Relaxed structures from a DFT study of these cases:
- tetrakis(ethylmethylamido)hafnium adsorbed on a full inhibitor layer of ethanol (bound by EtOH → C2H5O* + ½ H2; 5.7 per nm²) on bare Ru(0001)
- the reaction Hf(NEtMe)4 → C12H31HfN4* + H* (by C-H scission; Hf(NEtMe)4 = tetrakis(ethylmethylamido)hafnium) at a full inhibitor layer of ethanol (bound by EtOH → C2H5O* + ½ H2; 5.7 per nm²) on bare Ru(0001)
- the reaction [C2H5O]* + Hf(NEtMe)4 → NEtMe* + [C2H5O]Hf(NEtMe)3 (Hf(NEtMe)4 = tetrakis(ethylmethylamido)hafnium) at a full inhibitor layer of ethanol (bound by EtOH → C2H5O* + ½ H2; 5.7 per nm²) on bare Ru(0001)
- the reaction Hf(NEtMe)4 → Hf(NEtMe)3* + NEtMe* (Hf(NEtMe)4 = tetrakis(ethylmethylamido)hafnium) at a full inhibitor layer of ethanol (bound by EtOH → C2H5O* + ½ H2; 5.7 per nm²) on bare Ru(0001)
- tetrakis(ethylmethylamido)hafnium adsorbed on a full inhibitor layer of ethanol (bound by EtOH → C2H5O* + ½ H2; 5.7 per nm²), less one molecule per cell, on bare Ru(0001)
- the reaction Hf(NEtMe)4 → C12H31HfN4* + H* (by C-H scission; Hf(NEtMe)4 = tetrakis(ethylmethylamido)hafnium) at a full inhibitor layer of ethanol (bound by EtOH → C2H5O* + ½ H2; 5.7 per nm²), less one molecule per cell, on bare Ru(0001)
- the reaction Hf(NEtMe)4 → Hf(NEtMe)3* + NEtMe* (Hf(NEtMe)4 = tetrakis(ethylmethylamido)hafnium) at a full inhibitor layer of ethanol (bound by EtOH → C2H5O* + ½ H2; 5.7 per nm²), less one molecule per cell, on bare Ru(0001)
- the reaction [C2H5O]* + Hf(NEtMe)4 → NEtMe* + [C2H5O]Hf(NEtMe)3 (Hf(NEtMe)4 = tetrakis(ethylmethylamido)hafnium) at a full inhibitor layer of ethanol (bound by EtOH → C2H5O* + ½ H2; 5.7 per nm²), less one molecule per cell, on bare Ru(0001)

They can include metastable forms and reference structures, such as a clean host or a free molecule. Learned potentials proposed many of the starting structures, and made any amorphous part.

A slab (C30H77HfN4O9Ru100), relaxed in r2SCAN+rVV10 with the first 50 atoms held:
221
Lattice="13.485 0 0 -6.7425 11.6784 0 0 0 30" pbc="T T F"
Ru 0 1.557 6
Ru 2.697 1.557 6
Ru 5.394 1.557 6
Ru 8.091 1.557 6
Ru 10.788 1.557 6
Ru -1.349 3.893 6
Ru 1.348 3.893 6
Ru 4.045 3.893 6
Ru 6.742 3.893 6
Ru 9.439 3.893 6
Ru -2.697 6.229 6
Ru 0 6.229 6
Ru 2.697 6.229 6
Ru 5.394 6.229 6
Ru 8.091 6.229 6
Ru -4.046 8.564 6
Ru -1.349 8.564 6
Ru 1.348 8.564 6
Ru 4.045 8.564 6
Ru 6.742 8.564 6
Ru -5.394 10.9 6
Ru -2.697 10.9 6
Ru 0 10.9 6
Ru 2.697 10.9 6
Ru 5.394 10.9 6
Ru 1.348 0.779 8.126
Ru 4.045 0.779 8.126
Ru 6.742 0.779 8.126
Ru 9.439 0.779 8.126
Ru 12.136 0.779 8.126
Ru 0 3.114 8.126
Ru 2.697 3.114 8.126
Ru 5.394 3.114 8.126
Ru 8.091 3.114 8.126
Ru 10.788 3.114 8.126
Ru -1.349 5.45 8.126
Ru 1.348 5.45 8.126
Ru 4.045 5.45 8.126
Ru 6.742 5.45 8.126
Ru 9.439 5.45 8.126
Ru -2.697 7.786 8.126
Ru 0 7.786 8.126
Ru 2.697 7.786 8.126
Ru 5.394 7.786 8.126
Ru 8.091 7.786 8.126
Ru -4.046 10.121 8.126
Ru -1.349 10.121 8.126
Ru 1.348 10.121 8.126
Ru 4.045 10.121 8.126
Ru 6.742 10.121 8.126
Ru 0.017 1.546 10.248
Ru 2.68 1.55 10.248
Ru 8.1 1.56 10.248
Ru -1.354 3.904 10.249
Ru 4.049 3.894 10.222
Ru 0.006 6.233 10.217
Ru -4.059 8.54 10.25
Ru 6.746 8.549 10.224
Ru -1.337 8.569 10.236
Ru -2.686 10.903 10.238
Ru -0.011 10.898 10.243
Ru 2.712 10.899 10.241
Ru 5.399 1.555 10.262
Ru 10.786 1.555 10.262
Ru 1.348 3.893 10.259
Ru 6.745 3.872 10.253
Ru 9.434 3.869 10.263
Ru -2.688 6.224 10.254
Ru 2.706 6.222 10.279
Ru 5.39 6.228 10.282
Ru 8.083 6.254 10.266
Ru 1.354 8.567 10.268
Ru 4.055 8.564 10.266
Ru -5.402 10.905 10.272
Ru 5.394 10.903 10.284
Ru 4.071 0.736 12.272
Ru 6.752 0.742 12.317
Ru 9.401 0.765 12.305
Ru 12.142 0.78 12.298
Ru -0.052 3.083 12.273
Ru 2.717 3.13 12.272
Ru 5.342 3.1 12.291
Ru 10.841 3.118 12.324
Ru 8.074 3.152 12.335
Ru 4.041 5.406 12.33
Ru 6.782 5.373 12.322
Ru 9.467 5.424 12.257
Ru -1.318 5.487 12.298
Ru 1.306 5.487 12.304
Ru -2.749 7.811 12.296
Ru 0 7.779 12.295
Ru 2.742 7.768 12.303
Ru 5.428 7.766 12.298
Ru -1.355 10.12 12.282
Ru 6.737 10.088 12.293
Ru -4.009 10.151 12.271
Ru 1.318 10.152 12.281
Ru 1.363 0.773 12.379
Ru 4.026 10.101 12.362
Ru 8.176 7.762 12.541
O 6.664 8.559 13.835
O 8.069 0.028 13.863
O -1.292 2.592 13.936
O 3.945 3.73 13.884
O 0.055 6.393 13.909
O 7.628 4.356 14.049
N -3.817 7.82 14.107
H -4.273 9.916 14.278
O 1.501 0.838 14.369
H 3.173 8.007 14.433
O 3.943 9.94 14.369
H 9.345 5.796 14.591
H 1.996 9.325 14.67
H 6.468 2.839 14.848
C -3.718 9.101 14.807
H -0.713 4.313 14.888
H -2.493 6.352 14.864
H -0.138 8.835 14.913
C 3.038 9.042 14.9
H -2.683 9.421 14.935
H 7.229 10.815 14.934
H 13.025 0.608 15.006
C -3.545 6.64 14.975
C -0.852 3.253 15.126
C 6.823 3.846 15.112
H 1.765 4.523 15.121
C 0.55 0.205 15.185
H 9.544 1.718 15.2
H 3.068 2.39 15.177
C 3.557 3.371 15.219
H 5.939 4.48 15.207
H 5.158 6.782 15.178
C 8.044 0.212 15.279
H 6.875 6.383 15.287
C 0.331 6.768 15.264
C 6.478 8.476 15.253
H 0.128 2.835 15.382
H 1.416 6.862 15.358
H 10.174 0.103 15.534
H 7.212 0.882 15.517
H 5.702 9.202 15.498
C 6.107 7.071 15.642
C 9.353 0.791 15.746
H -1.424 7.942 15.732
C -0.347 8.059 15.659
H 7.41 8.779 15.734
H 1.093 10.921 15.749
H 4.459 3.289 15.83
C 2.631 4.42 15.778
H 3.136 5.389 15.839
H -4.187 9.093 15.797
H 0.012 5.949 15.923
H 10.692 3.531 16.006
H -1.267 10.915 15.97
H -2.913 11.527 16.061
C 11.663 3.106 16.272
H 8.517 3.264 16.314
C 7.588 3.822 16.418
C 3.179 8.896 16.412
H 11.527 2.06 16.548
C -3.846 6.791 16.457
H 0.013 8.395 16.633
C 0.911 0.363 16.654
H 5.405 1.615 16.728
H 7.825 4.833 16.75
H 6.019 6.977 16.729
H 8.601 7.059 16.652
H 4.147 8.487 16.697
C -2.038 11.264 16.67
H 9.318 1.013 16.817
H 2.284 4.14 16.778
H 2.403 8.237 16.808
H 1.009 1.419 16.918
H 9.842 5.835 16.943
H -3.201 7.538 16.928
H 3.069 9.876 16.882
H -4.886 11.545 16.887
H -1.436 3.646 17.143
H 6.987 3.343 17.196
H -6.613 11.603 17.28
C 5.189 0.804 17.426
O -2.376 10.217 17.545
H -5.345 9.263 17.862
H 6.102 0.582 17.985
H 4.427 1.145 18.131
H -1.309 5.797 18.326
H 0.681 7.103 18.426
H 7.519 7.795 18.617
C 7.907 8.805 18.829
H 5.932 9.68 18.861
H 0.607 8.764 19.017
H -2.751 6.315 19.186
C -1.658 6.3 19.247
C 0.27 7.743 19.224
Hf -2.444 9.295 19.239
N -1.175 7.671 19.266
C 6.811 9.622 19.507
N -4.345 8.703 19.582
H 7.159 10.638 19.706
H -0.064 10.742 19.778
H 0.748 7.434 20.163
H -1.695 4.467 20.394
H -0.161 5.325 20.496
C -1.243 5.459 20.451
H 6.497 9.174 20.452
H 8.672 6.902 20.604
H 6.228 0.467 20.723
N -1.912 10.575 20.726
C -0.537 11.043 20.726
C -4.451 7.923 20.803
H -3.465 7.825 21.28
H -1.563 5.933 21.382
H 8.372 8.379 21.549
H 4.026 0.57 21.732
H -3.755 10.817 21.68
H 1.344 10.861 21.788
C -2.72 11.149 21.78
H 0.312 9.421 21.873
C 0.313 10.513 21.877
H -2.378 10.865 22.784
H -0.069 10.851 22.841

A slab (C18H45O9Ru100), relaxed in r2SCAN+rVV10 with the first 50 atoms held:
172
Lattice="13.485 0 0 -6.7425 11.6784 0 0 0 25" pbc="T T F"
Ru 0 1.557 6
Ru 2.697 1.557 6
Ru 5.394 1.557 6
Ru 8.091 1.557 6
Ru 10.788 1.557 6
Ru -1.349 3.893 6
Ru 1.348 3.893 6
Ru 4.045 3.893 6
Ru 6.742 3.893 6
Ru 9.439 3.893 6
Ru -2.697 6.229 6
Ru 0 6.229 6
Ru 2.697 6.229 6
Ru 5.394 6.229 6
Ru 8.091 6.229 6
Ru -4.046 8.564 6
Ru -1.349 8.564 6
Ru 1.348 8.564 6
Ru 4.045 8.564 6
Ru 6.742 8.564 6
Ru -5.394 10.9 6
Ru -2.697 10.9 6
Ru 0 10.9 6
Ru 2.697 10.9 6
Ru 5.394 10.9 6
Ru 1.348 0.779 8.126
Ru 4.045 0.779 8.126
Ru 6.742 0.779 8.126
Ru 9.439 0.779 8.126
Ru 12.136 0.779 8.126
Ru 0 3.114 8.126
Ru 2.697 3.114 8.126
Ru 5.394 3.114 8.126
Ru 8.091 3.114 8.126
Ru 10.788 3.114 8.126
Ru -1.349 5.45 8.126
Ru 1.348 5.45 8.126
Ru 4.045 5.45 8.126
Ru 6.742 5.45 8.126
Ru 9.439 5.45 8.126
Ru -2.697 7.786 8.126
Ru 0 7.786 8.126
Ru 2.697 7.786 8.126
Ru 5.394 7.786 8.126
Ru 8.091 7.786 8.126
Ru -4.046 10.121 8.126
Ru -1.349 10.121 8.126
Ru 1.348 10.121 8.126
Ru 4.045 10.121 8.126
Ru 6.742 10.121 8.126
Ru 0.015 1.549 10.246
Ru 8.103 1.559 10.25
Ru -1.354 3.909 10.248
Ru 4.054 3.897 10.224
Ru 6.742 3.871 10.249
Ru 0.002 6.233 10.218
Ru 8.097 6.231 10.25
Ru 6.743 8.557 10.221
Ru -2.701 10.89 10.236
Ru -0.005 10.899 10.24
Ru 2.714 10.896 10.244
Ru 2.682 1.551 10.257
Ru 5.404 1.56 10.264
Ru 10.782 1.559 10.263
Ru 1.348 3.894 10.261
Ru 9.434 3.882 10.257
Ru -2.699 6.216 10.28
Ru 2.706 6.221 10.281
Ru 5.385 6.234 10.283
Ru -4.047 8.56 10.254
Ru -1.338 8.57 10.257
Ru 1.348 8.568 10.267
Ru 4.057 8.568 10.268
Ru -5.391 10.907 10.267
Ru 5.39 10.906 10.288
Ru 4.055 0.746 12.276
Ru 6.788 0.769 12.294
Ru 9.404 0.765 12.312
Ru 12.129 0.795 12.295
Ru -0.05 3.088 12.272
Ru 2.72 3.136 12.274
Ru 5.352 3.103 12.298
Ru 10.841 3.129 12.326
Ru 8.088 3.16 12.325
Ru 4.046 5.411 12.332
Ru 6.794 5.385 12.304
Ru -1.328 5.491 12.319
Ru 1.309 5.481 12.303
Ru 9.458 5.458 12.295
Ru -2.728 7.786 12.28
Ru 0.001 7.775 12.304
Ru 2.731 7.77 12.305
Ru 5.429 7.769 12.315
Ru 8.105 7.774 12.312
Ru -4.011 10.115 12.329
Ru -1.349 10.105 12.292
Ru 6.751 10.071 12.288
Ru 1.324 10.153 12.285
Ru 1.35 0.795 12.367
Ru 4.035 10.091 12.367
O 6.824 8.549 13.819
O 8.061 0.028 13.865
O -1.292 2.605 13.93
O 3.965 3.763 13.868
O -0.063 6.363 13.891
O 7.726 4.422 13.996
H 4.079 0.26 14.245
H -1.653 10.392 14.224
O 1.365 0.936 14.343
H 3.073 7.898 14.263
O 4.022 9.773 14.363
O -3.732 10.146 14.356
C -2.633 10.858 14.656
H 7.127 10.851 14.705
C 3.08 8.9 14.849
H 2.051 9.294 14.761
H 12.875 0.609 14.879
H 6.497 3 14.854
H -0.717 4.297 14.928
H -2.049 7.868 14.979
C 0.401 0.208 15.062
C -0.825 3.23 15.135
C 6.981 3.951 15.121
H 2.992 2.566 15.228
C 3.593 3.484 15.227
H 1.932 4.825 15.164
C 6.952 8.559 15.248
C 8.025 0.191 15.284
H 9.74 1.45 15.262
H 0.171 2.821 15.341
H 6.183 4.668 15.33
H 7.698 6.557 15.347
C -0.225 6.744 15.263
H -2.299 6.162 15.385
H 0.404 7.624 15.438
H 7.294 0.975 15.515
H 5.937 6.694 15.469
H 7.911 9.03 15.483
C -1.672 7.036 15.587
H 6.134 9.175 15.632
H 3.37 11.443 15.605
H 0.922 10.931 15.723
C 9.393 0.562 15.797
H 4.507 3.305 15.803
C 2.816 4.651 15.784
H 3.424 5.56 15.772
C 6.884 7.152 15.768
H 0.152 5.93 15.893
H 8.645 3.036 16.123
H 10.739 3.423 16.075
C -2.363 11.002 16.147
C 11.726 3.018 16.299
C 7.875 3.777 16.326
C 3.356 8.494 16.29
H -1.406 11.498 16.314
H 4.313 7.98 16.376
H 11.63 1.961 16.547
C 0.682 0.22 16.553
H 8.359 4.718 16.592
H -1.774 7.308 16.642
H -2.344 10.013 16.61
H -3.153 11.596 16.604
H 2.569 7.833 16.659
H 2.497 4.451 16.81
H -5.164 11.323 16.783
H 9.359 0.788 16.866
H 0.815 1.242 16.917
H 6.956 7.14 16.859
H 3.385 9.388 16.917
H 6.584 11.451 17.092
H 7.287 3.436 17.183
H -1.366 3.54 17.177

A slab (C18H45O9Ru100), relaxed in r2SCAN+rVV10 with the first 50 atoms held:
172
Lattice="13.485 0 0 -6.7425 11.6784 0 0 0 25" pbc="T T F"
Ru 0 1.557 6
Ru 2.697 1.557 6
Ru 5.394 1.557 6
Ru 8.091 1.557 6
Ru 10.788 1.557 6
Ru -1.349 3.893 6
Ru 1.348 3.893 6
Ru 4.045 3.893 6
Ru 6.742 3.893 6
Ru 9.439 3.893 6
Ru -2.697 6.229 6
Ru 0 6.229 6
Ru 2.697 6.229 6
Ru 5.394 6.229 6
Ru 8.091 6.229 6
Ru -4.046 8.564 6
Ru -1.349 8.564 6
Ru 1.348 8.564 6
Ru 4.045 8.564 6
Ru 6.742 8.564 6
Ru -5.394 10.9 6
Ru -2.697 10.9 6
Ru 0 10.9 6
Ru 2.697 10.9 6
Ru 5.394 10.9 6
Ru 1.348 0.779 8.126
Ru 4.045 0.779 8.126
Ru 6.742 0.779 8.126
Ru 9.439 0.779 8.126
Ru 12.136 0.779 8.126
Ru 0 3.114 8.126
Ru 2.697 3.114 8.126
Ru 5.394 3.114 8.126
Ru 8.091 3.114 8.126
Ru 10.788 3.114 8.126
Ru -1.349 5.45 8.126
Ru 1.348 5.45 8.126
Ru 4.045 5.45 8.126
Ru 6.742 5.45 8.126
Ru 9.439 5.45 8.126
Ru -2.697 7.786 8.126
Ru 0 7.786 8.126
Ru 2.697 7.786 8.126
Ru 5.394 7.786 8.126
Ru 8.091 7.786 8.126
Ru -4.046 10.121 8.126
Ru -1.349 10.121 8.126
Ru 1.348 10.121 8.126
Ru 4.045 10.121 8.126
Ru 6.742 10.121 8.126
Ru 4.065 3.898 10.242
Ru 9.445 3.888 10.248
Ru -2.706 6.224 10.242
Ru 8.1 6.235 10.237
Ru -1.346 8.579 10.238
Ru 4.045 8.567 10.249
Ru -2.697 10.905 10.249
Ru -0.013 10.894 10.234
Ru 2.715 10.905 10.234
Ru 2.684 1.541 10.263
Ru 0.019 1.556 10.26
Ru 5.394 1.559 10.259
Ru 8.096 1.568 10.257
Ru 10.778 1.56 10.265
Ru -1.354 3.905 10.257
Ru 1.339 3.896 10.251
Ru 6.729 3.889 10.253
Ru 0.007 6.229 10.255
Ru 2.694 6.242 10.255
Ru 5.396 6.226 10.26
Ru 1.355 8.55 10.261
Ru -4.05 8.555 10.257
Ru 6.743 8.565 10.251
Ru -5.403 10.911 10.254
Ru 5.399 10.91 10.294
Ru 6.777 0.741 12.297
Ru 9.413 0.747 12.323
Ru 4.069 0.819 12.321
Ru 12.117 0.77 12.294
Ru -0.074 3.122 12.303
Ru 2.675 3.15 12.264
Ru 5.382 3.052 12.34
Ru 10.822 3.107 12.324
Ru 8.101 3.154 12.311
Ru 4.007 5.439 12.308
Ru 6.769 5.429 12.302
Ru 9.389 5.437 12.307
Ru -1.354 5.501 12.301
Ru 1.383 5.45 12.316
Ru 5.392 7.745 12.276
Ru -2.657 7.788 12.297
Ru -0.042 7.794 12.3
Ru 2.73 7.843 12.346
Ru 8.085 7.837 12.316
Ru -4.003 10.139 12.263
Ru -1.377 10.14 12.287
Ru 4.033 10.069 12.333
Ru 6.782 10.061 12.332
Ru 1.318 10.161 12.257
Ru 1.321 0.763 12.394
O -1.354 2.745 13.949
O 2.762 4.7 13.863
O 8.113 4.741 13.881
O -1.352 7.078 13.873
O 1.348 11.573 13.865
O 4.428 2.028 14.006
O 7.65 8.879 14.077
O 3.382 9.036 14.066
O 1.333 0.837 14.375
H 4.868 7.655 14.57
H -3.88 8.724 14.75
H 12.823 0.868 14.933
H -1.231 4.558 14.918
H -4.595 10.34 14.896
H 5.224 0.38 14.965
C 4.394 8.584 14.963
C -4.803 9.264 15
H 5.184 9.338 15.032
H 6.851 10.972 15.009
C 0.284 0.366 15.185
C 4.881 1.397 15.202
H 6.822 2.295 15.151
C -1.218 3.485 15.158
H 4.225 4.27 15.198
C 3.207 4.662 15.218
H 6.876 6.756 15.209
H 0.812 7.847 15.232
C 1.402 11.187 15.244
C 8.103 4.995 15.29
H 5.978 5.24 15.337
C -1.268 7.332 15.272
H 1.646 10.122 15.283
H -1.604 8.362 15.448
H 10.169 0.145 15.497
H 9.015 5.549 15.542
H 0.502 6.136 15.533
H 2.17 2.823 15.551
H -0.236 3.245 15.572
H 3.239 5.691 15.592
H 10.2 3.278 15.652
C 6.868 5.77 15.677
H 0.407 11.337 15.675
H 8.137 4.031 15.808
H -1.963 6.653 15.784
C 0.152 7.147 15.753
H 4.01 1.303 15.864
H 8.966 1.382 15.895
C 5.996 2.176 15.86
C 9.193 0.317 15.961
C 11.169 3.141 16.133
C 2.336 3.773 16.066
H 5.664 3.166 16.175
H 1.372 4.238 16.276
H 2.962 7.622 16.264
C 3.806 8.309 16.332
C 8.28 8.946 16.427
H 11.25 2.106 16.464
H 8.24 7.87 16.592
C 0.605 0.598 16.653
H 6.365 1.647 16.743
H 7.301 9.37 16.66
H 6.814 5.891 16.764
H 0.223 7.323 16.83
H 3.452 9.24 16.781
H 1.568 0.149 16.909
H 0.656 1.663 16.885
H 9.246 0.036 17.017
H 2.828 3.573 17.023
H 11.223 3.792 17.009
H 4.563 7.873 16.989
H -4.475 9.372 17.121
H 13.32 0.146 17.285

A slab (C30H77HfN4O9Ru100), relaxed in r2SCAN+rVV10 with the first 50 atoms held:
221
Lattice="13.485 0 0 -6.7425 11.6784 0 0 0 30" pbc="T T F"
Ru 0 1.557 6
Ru 2.697 1.557 6
Ru 5.394 1.557 6
Ru 8.091 1.557 6
Ru 10.788 1.557 6
Ru -1.349 3.893 6
Ru 1.348 3.893 6
Ru 4.045 3.893 6
Ru 6.742 3.893 6
Ru 9.439 3.893 6
Ru -2.697 6.229 6
Ru 0 6.229 6
Ru 2.697 6.229 6
Ru 5.394 6.229 6
Ru 8.091 6.229 6
Ru -4.046 8.564 6
Ru -1.349 8.564 6
Ru 1.348 8.564 6
Ru 4.045 8.564 6
Ru 6.742 8.564 6
Ru -5.394 10.9 6
Ru -2.697 10.9 6
Ru 0 10.9 6
Ru 2.697 10.9 6
Ru 5.394 10.9 6
Ru 1.348 0.779 8.126
Ru 4.045 0.779 8.126
Ru 6.742 0.779 8.126
Ru 9.439 0.779 8.126
Ru 12.136 0.779 8.126
Ru 0 3.114 8.126
Ru 2.697 3.114 8.126
Ru 5.394 3.114 8.126
Ru 8.091 3.114 8.126
Ru 10.788 3.114 8.126
Ru -1.349 5.45 8.126
Ru 1.348 5.45 8.126
Ru 4.045 5.45 8.126
Ru 6.742 5.45 8.126
Ru 9.439 5.45 8.126
Ru -2.697 7.786 8.126
Ru 0 7.786 8.126
Ru 2.697 7.786 8.126
Ru 5.394 7.786 8.126
Ru 8.091 7.786 8.126
Ru -4.046 10.121 8.126
Ru -1.349 10.121 8.126
Ru 1.348 10.121 8.126
Ru 4.045 10.121 8.126
Ru 6.742 10.121 8.126
Ru -0.006 1.563 10.247
Ru -1.346 3.902 10.24
Ru 4.053 3.902 10.241
Ru -1.353 8.56 10.243
Ru 6.748 8.559 10.214
Ru -5.399 10.898 10.24
Ru -2.704 10.916 10.246
Ru -0.024 10.905 10.248
Ru 2.707 10.895 10.24
Ru 10.773 1.54 10.253
Ru 2.712 1.556 10.256
Ru 5.379 1.564 10.252
Ru 8.088 1.576 10.254
Ru 1.349 3.904 10.283
Ru 6.748 3.878 10.255
Ru 9.439 3.894 10.26
Ru -2.715 6.232 10.254
Ru 0.015 6.233 10.256
Ru 2.682 6.225 10.265
Ru 5.38 6.224 10.261
Ru 8.099 6.236 10.252
Ru -4.056 8.554 10.265
Ru 1.351 8.552 10.267
Ru 4.041 8.568 10.273
Ru 5.385 10.896 10.28
Ru 1.313 0.763 12.27
Ru 6.789 0.771 12.298
Ru 9.385 0.758 12.315
Ru 12.143 0.81 12.301
Ru -0.044 3.093 12.29
Ru 2.727 3.129 12.288
Ru 5.352 3.103 12.301
Ru 10.822 3.077 12.28
Ru 8.126 3.177 12.346
Ru -1.365 5.444 12.267
Ru 6.693 5.423 12.271
Ru 9.395 5.431 12.333
Ru 4.06 5.473 12.287
Ru -2.672 7.761 12.316
Ru -0.073 7.803 12.313
Ru 2.694 7.765 12.314
Ru 5.422 7.774 12.292
Ru 8.078 7.799 12.314
Ru -1.352 10.124 12.27
Ru 6.745 10.093 12.296
Ru -4.029 10.194 12.304
Ru 1.313 10.166 12.272
Ru 1.334 5.424 12.373
Ru 4.009 10.098 12.374
Ru 4.005 0.753 12.554
O 6.737 8.558 13.811
O -1.255 2.317 13.885
O 4.246 2.397 13.927
O 1.308 11.651 13.88
O 8.608 4.442 14.047
O -1.402 7.868 14.011
N -3.587 11.203 14.099
H 1.552 0.967 14.261
H 3.247 7.843 14.289
O 1.152 5.341 14.357
O 3.871 9.846 14.378
H -1.818 10.14 14.523
H 1.97 9.062 14.644
H 2.187 3.6 14.74
H -1.124 5.9 14.666
C 2.027 0.119 14.818
H 10.514 4.543 14.847
C 3.037 8.84 14.826
H 3.125 5.094 14.865
H 9.713 2.985 15.009
C -1.411 6.899 15.05
H 6.246 3.769 15.105
C 9.55 4.066 15.061
C 2.127 4.657 15.074
C -2.676 10.571 15.062
H -5.494 11.068 15.056
C 6.654 8.479 15.236
H -3.715 8.696 15.225
H 12.44 0.05 15.33
C -1.021 2.203 15.284
C 4.659 2.321 15.287
H 7.261 6.417 15.255
H 5.512 6.658 15.267
C 1.125 11.519 15.286
H 5.313 1.449 15.387
H 7.451 1.944 15.386
H -2.432 6.826 15.444
H 0.152 11.035 15.443
H 10.866 0.779 15.546
H 0.059 2.281 15.463
H 5.814 9.113 15.528
C 5.387 3.562 15.75
H 4.74 4.438 15.74
C 6.459 7.043 15.657
H 0.575 7.313 15.68
H 7.577 8.888 15.652
H 1.904 10.854 15.664
H -2.276 11.342 15.733
H 2.36 0.592 15.754
C 11.921 0.891 15.8
H -1.494 3.06 15.781
H 3.766 2.151 15.902
C -3.334 9.482 15.884
C 7.934 1.176 15.992
C -0.422 7.304 16.117
H 8.965 1.482 16.167
C 3.232 8.55 16.311
C 9.065 4.481 16.431
H 8.952 5.564 16.485
H 4.208 8.114 16.515
H -0.656 8.298 16.507
H -4.16 9.881 16.478
C 1.857 4.678 16.57
H -2.613 9.047 16.576
H 8.104 4.021 16.667
H 6.457 6.955 16.748
H 2.463 7.864 16.668
H 5.743 3.409 16.774
H 0.875 4.25 16.785
H 12.038 0.826 16.886
H -0.429 6.588 16.944
H 3.151 9.486 16.872
H 7.428 1.123 16.96
H 1.882 5.694 16.966
H 2.615 4.088 17.094
H 9.792 4.176 17.19
H 5.777 10.249 17.384
H 4.868 0.835 17.609
H 2.578 1.643 17.735
H -2.961 7.003 17.788
H 8.86 7.595 17.892
C 6.102 9.908 18.372
O 7.508 9.94 18.423
H -1.487 10.986 18.404
C -3.757 7.3 18.487
H 5.762 8.87 18.48
C 4.779 0.28 18.555
C 2.602 1.324 18.792
N 3.393 0.111 18.938
H 1.557 1.093 19.048
H 9.455 6.403 19.064
H 12.532 0.135 19.334
H 5.37 0.828 19.304
H 4.059 2.847 19.317
N -3.328 8.386 19.35
H -1.324 7.777 19.395
H 4.385 10.736 19.382
C 5.475 10.773 19.449
Hf -4.384 10.123 19.51
C 3.076 2.5 19.642
H 2.385 3.34 19.555
C -2.14 8.017 20.097
H 5.78 10.435 20.441
H -1.455 10.034 20.529
H 3.15 2.215 20.694
H -2.329 7.09 20.665
C -1.68 9.102 21.056
H 1.462 0.737 21.34
N -4.976 10.357 21.446
H -0.771 8.794 21.574
H 8.399 8.286 21.767
H -2.442 9.316 21.809
C -5.184 11.635 22.103
C -5.238 9.223 22.31
H 3.629 0.409 22.522
H -6.144 11.621 22.644
H 7.211 9.23 22.681
C 2.68 0.35 23.061
H -4.579 9.194 23.191
H 2.481 1.323 23.518
H -3.951 11.301 23.867
